Relaxed structures: I4/mmm TiAl3(001) on Fddd BaAu2P4(001)

6 cells of TiAl3(001) on 3 of BaAu2P4(001), with [110] along [110]; the film is strained by +2.7% and −3.1% in the plane and +0.2% along its normal. The learned potential PET-MAD placed the film on the substrate, for up to three pairs of terminations. DFT then relaxed up to 6 Å on each side of the interface, with the rest of the substrate held and the rest of the film rigid, and the same atoms of each slab alone.

The interface (54 Al, 30 Au, 15 Ba, 60 P and 18 Ti atoms), relaxed in r2SCAN+rVV10:
177
Lattice="5.5135 0 0 -0.5301 15.772 0 0 0 51.2" pbc="T T F"
Au 1.675 5.246 6.72
Au 3.336 10.503 6.72
Au -0.517 15.761 6.72
P 5.386 2.303 6.924
P 1.831 2.925 6.902
P 1.534 7.561 6.924
P 3.492 8.183 6.902
P 3.195 12.818 6.924
P -0.36 13.44 6.902
Ba 4.431 5.254 8.514
Ba 0.578 10.511 8.514
Ba 2.239 15.769 8.514
P 0.238 1.708 10.267
P 1.428 3.551 10.268
P 1.899 6.966 10.267
P 3.09 8.809 10.268
P 3.561 12.223 10.267
P 4.751 14.066 10.268
Au 3.59 2.629 10.417
Au -0.262 7.886 10.417
Au 1.399 13.144 10.417
Au 2.757 0 12.123
Au 4.418 5.257 12.123
Au 0.566 10.515 12.123
P 0.591 0.924 12.304
P 1.07 4.333 12.304
P 2.252 6.182 12.304
P 2.731 9.591 12.304
P 3.913 11.439 12.304
P 4.393 14.848 12.304
Ba 3.587 2.629 14.015
Ba -0.265 7.886 14.015
Ba 1.396 13.143 14.015
P 1.059 0.285 15.726
P 0.602 4.972 15.726
P 2.72 5.542 15.726
P 2.263 10.23 15.726
P 4.381 10.8 15.726
P 3.924 15.487 15.726
Au 0.831 2.629 15.907
Au 2.492 7.886 15.907
Au 4.153 13.143 15.907
Au 3.587 2.629 17.589
Au -0.265 7.886 17.589
Au 1.396 13.143 17.589
P 3.816 0.285 17.77
P 3.359 4.972 17.77
P -0.036 5.542 17.77
P 5.02 10.23 17.77
P 1.625 10.8 17.77
P 1.167 15.487 17.77
Ba 0.831 2.629 19.481
Ba 2.492 7.886 19.481
Ba 4.153 13.143 19.481
P 3.348 0.924 21.192
P 3.827 4.333 21.192
P 5.009 6.182 21.192
P -0.025 9.591 21.192
P 1.156 11.439 21.192
P 1.636 14.848 21.192
Au 0 0 21.373
Au 1.661 5.257 21.373
Au 3.322 10.515 21.373
Au 0.831 2.629 23.054
Au 2.492 7.886 23.054
Au 4.153 13.143 23.054
P 2.996 1.705 23.235
P 4.178 3.553 23.235
P 4.657 6.962 23.235
P 0.326 8.81 23.235
P 0.805 12.219 23.235
P 1.987 14.067 23.235
Ba 0 0 24.946
Ba 1.661 5.257 24.946
Ba 3.322 10.515 24.946
P 2.528 2.344 26.658
P 4.647 2.914 26.658
P 4.189 7.601 26.658
P 0.794 8.171 26.658
P 0.337 12.858 26.658
P 2.455 13.428 26.658
Au 2.757 0 26.838
Au 4.418 5.257 26.838
Au 0.565 10.515 26.838
Au 1.513 5.265 28.494
Au 3.283 10.515 28.54
Au -0.378 15.738 28.505
P 5.309 2.292 28.686
P 1.878 2.936 28.695
P 1.372 7.606 28.709
P 3.495 8.175 28.737
P 3.107 12.85 28.698
P -0.268 13.394 28.743
Ba 4.154 5.182 30.24
Ba 2.54 15.685 30.312
Ba 0.503 10.416 30.393
Au 3.394 7.954 32.102
Au 0.175 13.264 32.098
P 0.796 2.807 32.167
P 3.106 13.108 32.249
Au 3.503 2.647 32.262
P 0.86 5.149 32.328
P 0.51 7.972 32.339
P 3.155 10.697 32.266
P 0.802 0.046 32.418
Ti 4.945 6.552 34.036
Ti 1.844 9.266 34.002
Al 1.621 11.853 34.013
Ti 1.794 14.478 34.019
Ti 5.072 1.363 34.07
Ti 2.019 3.983 34.126
Al 2.167 6.595 34.068
Al 4.656 9.254 34.124
Ti 4.396 11.849 34.083
Al 2.266 1.319 34.165
Al 4.816 3.982 34.176
Al 4.484 14.519 34.178
Al 0.876 0.029 36.249
Al 3.634 0.037 36.232
Al 0.706 5.304 36.25
Al 3.45 5.304 36.232
Al 0.618 7.93 36.205
Al 3.372 7.921 36.219
Al 3.155 10.543 36.215
Al 0.411 10.553 36.221
Al 0.35 13.173 36.212
Al 3.088 13.174 36.225
Al 0.776 2.656 36.265
Al 3.529 2.662 36.264
Al 4.774 6.611 38.349
Al 1.894 9.24 38.35
Ti 4.648 9.235 38.347
Al 4.948 1.346 38.369
Ti 2.195 1.352 38.361
Al 2.091 3.986 38.364
Ti 4.846 3.979 38.359
Ti 2.02 6.617 38.356
Ti 1.79 11.864 38.351
Al 4.549 11.861 38.35
Al 1.728 14.491 38.351
Ti 4.483 14.486 38.351
Al 0.837 0.035 40.481
Al 3.598 0.036 40.495
Al 0.752 2.665 40.495
Al 3.506 2.664 40.481
Al 0.66 5.292 40.481
Al 3.421 5.293 40.495
Al 0.576 7.922 40.495
Al 3.329 7.921 40.481
Al 0.484 10.55 40.481
Al 3.244 10.551 40.495
Al 0.399 13.179 40.495
Al 3.152 13.178 40.481
Al 2.171 1.355 42.581
Ti 4.929 1.354 42.636
Ti 2.084 3.983 42.636
Al 4.84 3.984 42.581
Al 1.994 6.612 42.581
Ti 4.752 6.611 42.636
Ti 1.907 9.24 42.636
Al 4.663 9.241 42.581
Al 1.818 11.87 42.581
Ti 4.575 11.869 42.636
Ti 1.73 14.497 42.636
Al 4.486 14.498 42.581
Al 0.834 0.041 44.683
Al 3.592 0.041 44.682
Al 0.747 2.67 44.682
Al 3.503 2.67 44.683
Al 0.658 5.298 44.683
Al 3.415 5.298 44.682
Al 0.57 7.927 44.682
Al 3.326 7.927 44.683
Al 0.481 10.556 44.683
Al 3.239 10.556 44.682
Al 0.394 13.184 44.682
Al 3.149 13.184 44.683

The strained slab of I4/mmm TiAl3(001) alone (54 Al and 18 Ti atoms), relaxed in r2SCAN+rVV10:
72
Lattice="5.5135 0 0 -0.5301 15.772 0 0 0 24" pbc="T T F"
Al 2.171 1.403 6.675
Ti 4.927 1.413 6.746
Ti 2.083 4.031 6.746
Al 4.84 4.041 6.675
Al 1.993 6.66 6.675
Ti 4.75 6.67 6.746
Ti 1.907 9.288 6.746
Al 4.664 9.298 6.675
Al 1.818 11.918 6.675
Ti 4.574 11.928 6.746
Ti 1.73 14.546 6.746
Al 4.486 14.555 6.675
Al 0.836 0.093 8.844
Al 3.593 0.093 8.847
Al 0.748 2.722 8.845
Al 3.505 2.722 8.842
Al 0.66 5.35 8.844
Al 3.416 5.351 8.847
Al 0.572 7.979 8.844
Al 3.328 7.979 8.842
Al 0.483 10.608 8.844
Al 3.24 10.608 8.847
Al 0.395 13.236 8.845
Al 3.152 13.237 8.842
Ti 2.171 1.407 11.011
Al 4.928 1.408 10.968
Al 2.082 4.035 10.968
Ti 4.839 4.037 11.011
Ti 1.994 6.664 11.011
Al 4.751 6.666 10.967
Al 1.906 9.293 10.968
Ti 4.662 9.294 11.011
Ti 1.818 11.921 11.011
Al 4.575 11.923 10.968
Al 1.729 14.55 10.968
Ti 4.486 14.551 11.011
Al 0.835 0.092 13.127
Al 3.595 0.093 13.141
Al 0.75 2.721 13.141
Al 3.503 2.72 13.127
Al 0.658 5.349 13.127
Al 3.419 5.35 13.141
Al 0.574 7.979 13.141
Al 3.327 7.978 13.127
Al 0.482 10.606 13.127
Al 3.242 10.607 13.141
Al 0.397 13.236 13.141
Al 3.15 13.235 13.127
Al 2.169 1.412 15.227
Al 4.837 4.04 15.227
Al 1.992 6.669 15.227
Al 4.661 9.298 15.227
Al 1.816 11.926 15.227
Al 4.484 14.555 15.227
Ti 4.927 1.411 15.281
Ti 2.082 4.039 15.281
Ti 4.75 6.668 15.281
Ti 1.905 9.297 15.281
Ti 4.573 11.925 15.281
Ti 1.728 14.554 15.281
Al 0.832 0.098 17.329
Al 3.59 0.098 17.328
Al 0.745 2.727 17.328
Al 3.501 2.726 17.329
Al 0.655 5.355 17.329
Al 3.413 5.355 17.328
Al 0.568 7.984 17.328
Al 3.324 7.984 17.329
Al 0.479 10.612 17.329
Al 3.237 10.613 17.328
Al 0.391 13.241 17.328
Al 3.147 13.241 17.329

The interface (54 Al, 30 Au, 15 Ba, 60 P and 18 Ti atoms), relaxed in r2SCAN+rVV10:
177
Lattice="5.5135 0 0 -0.5301 15.772 0 0 0 51.84" pbc="T T F"
Au 1.675 5.246 6.776
Au 3.336 10.503 6.776
Au -0.517 15.761 6.776
P 5.386 2.303 6.98
P 1.831 2.925 6.958
P 1.534 7.561 6.98
P 3.492 8.183 6.958
P 3.195 12.818 6.98
P -0.36 13.44 6.958
Ba 4.431 5.254 8.569
Ba 0.578 10.511 8.569
Ba 2.239 15.769 8.569
P 0.238 1.708 10.323
P 1.428 3.551 10.323
P 1.899 6.966 10.323
P 3.09 8.809 10.323
P 3.561 12.223 10.323
P 4.751 14.066 10.323
Au 3.59 2.629 10.473
Au -0.262 7.886 10.473
Au 1.399 13.144 10.473
Au 2.757 0 12.179
Au 4.418 5.257 12.179
Au 0.566 10.515 12.179
P 0.591 0.924 12.36
P 1.07 4.333 12.36
P 2.252 6.182 12.36
P 2.731 9.591 12.36
P 3.913 11.439 12.36
P 4.393 14.848 12.36
Ba 3.587 2.629 14.071
Ba -0.265 7.886 14.071
Ba 1.396 13.143 14.071
P 1.059 0.285 15.782
P 0.602 4.972 15.782
P 2.72 5.542 15.782
P 2.263 10.23 15.782
P 4.381 10.8 15.782
P 3.924 15.487 15.782
Au 0.831 2.629 15.963
Au 2.492 7.886 15.963
Au 4.153 13.143 15.963
Au 3.587 2.629 17.645
Au -0.265 7.886 17.645
Au 1.396 13.143 17.645
P 3.816 0.285 17.825
P 3.359 4.972 17.825
P -0.036 5.542 17.825
P 5.02 10.23 17.825
P 1.625 10.8 17.825
P 1.167 15.487 17.825
Ba 0.831 2.629 19.537
Ba 2.492 7.886 19.537
Ba 4.153 13.143 19.537
P 3.348 0.924 21.248
P 3.827 4.333 21.248
P 5.009 6.182 21.248
P -0.025 9.591 21.248
P 1.156 11.439 21.248
P 1.636 14.848 21.248
Au 0 0 21.429
Au 1.661 5.257 21.429
Au 3.322 10.515 21.429
Au 0.831 2.629 23.11
Au 2.492 7.886 23.11
Au 4.153 13.143 23.11
P 2.996 1.705 23.291
P 4.178 3.553 23.291
P 4.657 6.962 23.291
P 0.326 8.81 23.291
P 0.805 12.219 23.291
P 1.987 14.067 23.291
Ba 0 0 25.002
Ba 1.661 5.257 25.002
Ba 3.322 10.515 25.002
P 2.528 2.344 26.713
P 4.647 2.914 26.713
P 4.189 7.601 26.713
P 0.794 8.171 26.713
P 0.337 12.858 26.713
P 2.455 13.428 26.713
Au 2.757 0 26.894
Au 4.418 5.257 26.894
Au 0.565 10.515 26.894
Au 0.011 0.008 28.597
Au 1.718 5.234 28.573
Au 3.269 10.56 28.567
P 1.443 7.573 28.739
P 3.537 8.223 28.735
P 5.279 2.356 28.771
P 1.898 2.895 28.766
P 3.084 12.901 28.774
P -0.294 13.432 28.767
Ba 4.506 5.481 30.443
Ba 0.481 10.38 30.412
Ba 2.779 0.064 30.523
P 1.379 3.745 32.11
P 1.909 7.027 32.084
P 3.013 8.922 32.136
P 3.68 12.128 32.109
P 0.274 1.806 32.309
Au 1.473 13.068 32.337
P 4.793 14.061 32.304
Au 3.586 2.804 32.354
Au 5.24 7.961 32.704
Al 1.381 1.324 34.439
Al 4.129 1.373 34.485
Al 1.384 4.043 34.477
Al 3.976 6.598 34.532
Al 1.303 6.67 34.473
Al 3.853 9.217 34.497
Al 1.207 9.283 34.467
Al 3.795 11.865 34.478
Al 1.041 14.535 34.485
Al 3.779 14.579 34.458
Al 4.086 4.067 34.567
Al 1.092 11.852 34.575
Ti 0.091 0.066 36.487
Al -0.003 2.689 36.522
Ti 2.739 2.684 36.466
Ti -0.031 5.319 36.488
Ti 2.579 7.949 36.525
Ti -0.301 10.581 36.462
Al -0.342 13.215 36.529
Ti 2.429 13.218 36.468
Al 2.847 0.066 36.622
Al 2.708 5.319 36.596
Al -0.171 7.947 36.569
Al 2.466 10.578 36.589
Al 1.419 1.379 38.64
Al 1.338 4.003 38.646
Al 4.099 4.005 38.647
Al 3.907 9.268 38.646
Al 1.07 11.897 38.645
Al 3.831 11.899 38.644
Al 3.747 14.524 38.641
Al 4.187 1.388 38.653
Al 1.263 6.633 38.651
Al 4.014 6.635 38.662
Al 1.157 9.266 38.66
Al 0.979 14.514 38.654
Al 0.092 0.065 40.829
Ti 2.85 0.065 40.765
Ti 0.005 2.694 40.765
Al 2.761 2.694 40.829
Al -0.085 5.322 40.829
Ti 2.674 5.323 40.765
Ti -0.172 7.951 40.765
Al 2.584 7.951 40.829
Al -0.261 10.58 40.829
Ti 2.497 10.58 40.765
Ti -0.348 13.209 40.765
Al 2.407 13.208 40.829
Al 1.428 1.379 42.974
Al 4.184 1.379 42.964
Al 1.339 4.008 42.964
Al 4.097 4.008 42.974
Al 1.252 6.636 42.974
Al 4.008 6.636 42.964
Al 1.162 9.265 42.964
Al 3.92 9.265 42.974
Al 1.075 11.894 42.974
Al 3.831 11.894 42.964
Al 0.986 14.523 42.964
Al 3.743 14.522 42.974
Ti 0.093 0.063 45.027
Ti 2.761 2.692 45.027
Ti -0.084 5.32 45.027
Ti 2.584 7.949 45.027
Ti -0.261 10.578 45.027
Ti 2.408 13.206 45.027
Al 2.848 0.063 45.122
Al 0.003 2.691 45.122
Al 2.671 5.32 45.122
Al -0.174 7.949 45.122
Al 2.495 10.577 45.122
Al -0.35 13.206 45.122

The strained slab of I4/mmm TiAl3(001) alone (54 Al and 18 Ti atoms), relaxed in r2SCAN+rVV10:
72
Lattice="5.5135 0 0 -0.5301 15.772 0 0 0 24" pbc="T T F"
Al 1.417 1.387 6.692
Al 4.174 1.387 6.687
Al 1.329 4.016 6.687
Al 4.086 4.015 6.692
Al 1.241 6.644 6.692
Al 3.997 6.644 6.687
Al 1.152 9.273 6.687
Al 3.909 9.273 6.692
Al 1.064 11.901 6.692
Al 3.821 11.902 6.687
Al 0.976 14.53 6.687
Al 3.732 14.53 6.692
Ti 0.083 0.072 8.699
Ti 2.751 2.701 8.699
Ti -0.094 5.33 8.699
Ti 2.575 7.958 8.699
Ti -0.27 10.587 8.699
Ti 2.398 13.216 8.699
Al 2.84 0.072 8.789
Al -0.005 2.701 8.789
Al 2.663 5.33 8.789
Al -0.182 7.958 8.789
Al 2.486 10.587 8.789
Al -0.359 13.216 8.789
Al 1.417 1.386 10.85
Al 4.174 1.386 10.859
Al 1.329 4.015 10.859
Al 4.086 4.015 10.85
Al 1.241 6.643 10.85
Al 3.998 6.644 10.859
Al 1.153 9.272 10.859
Al 3.909 9.272 10.85
Al 1.064 11.901 10.85
Al 3.821 11.901 10.859
Al 0.976 14.53 10.859
Al 3.733 14.529 10.85
Al 0.083 0.071 13.032
Ti 2.841 0.072 12.968
Ti -0.004 2.7 12.968
Al 2.751 2.7 13.032
Al -0.094 5.329 13.032
Ti 2.664 5.329 12.968
Ti -0.181 7.958 12.968
Al 2.575 7.957 13.032
Al -0.271 10.586 13.032
Ti 2.488 10.586 12.968
Ti -0.358 13.215 12.968
Al 2.398 13.215 13.032
Al 1.419 1.386 15.178
Al 4.175 1.386 15.168
Al 1.33 4.014 15.168
Al 4.087 4.014 15.178
Al 1.242 6.643 15.178
Al 3.998 6.643 15.168
Al 1.153 9.272 15.168
Al 3.911 9.272 15.178
Al 1.066 11.9 15.178
Al 3.822 11.9 15.168
Al 0.976 14.529 15.168
Al 3.734 14.529 15.178
Ti 0.083 0.069 17.23
Ti 2.752 2.698 17.23
Ti -0.093 5.327 17.23
Ti 2.575 7.955 17.23
Ti -0.27 10.584 17.23
Ti 2.398 13.213 17.23
Al 2.839 0.069 17.325
Al -0.006 2.698 17.325
Al 2.662 5.326 17.325
Al -0.183 7.955 17.325
Al 2.485 10.584 17.325
Al -0.36 13.212 17.325
